Relaxed surfaces of Zr2N4C (P-3m1)

Miller indices refer to the conventional cell with roughly a = 3.6 Å, c = 8.1 Å. A slab's termination, or an adsorbate's site, needn't be the most stable one. Unless it was free, the lattice is the bulk crystal's, which may come from another functional.

A (10-11) slab (4 C, 16 N and 8 Zr atoms), relaxed in r2SCAN:
28
Lattice="3.5512 0 0 1.7756 8.6202 0 0 0 25.1847" pbc="T T F"
N 1.775 6.852 7.513
N 1.776 1.653 8.035
C 1.776 2.868 8.246
Zr 3.551 5.967 8.266
Zr 3.551 0.028 8.481
N 1.775 4.073 8.495
N 3.551 7.843 9.254
N 3.551 5.434 10.32
N 3.551 0.456 10.986
Zr 1.775 4.573 11.07
C 3.551 1.662 11.189
Zr 3.551 7.363 11.3
N 3.551 2.868 11.398
N 1.775 6.507 12.027
N 1.776 4.15 13.158
N 3.551 7.789 13.787
Zr 3.552 3.294 13.885
C 1.776 0.375 13.996
Zr 1.776 6.084 14.115
N 1.776 1.58 14.198
N 3.551 5.223 14.864
N 3.552 2.814 15.93
Zr 1.776 2.009 16.704
N 1.776 6.584 16.689
Zr 3.552 4.69 16.918
C 1.776 7.789 16.938
N 3.551 0.384 17.149
N 1.776 3.805 17.672
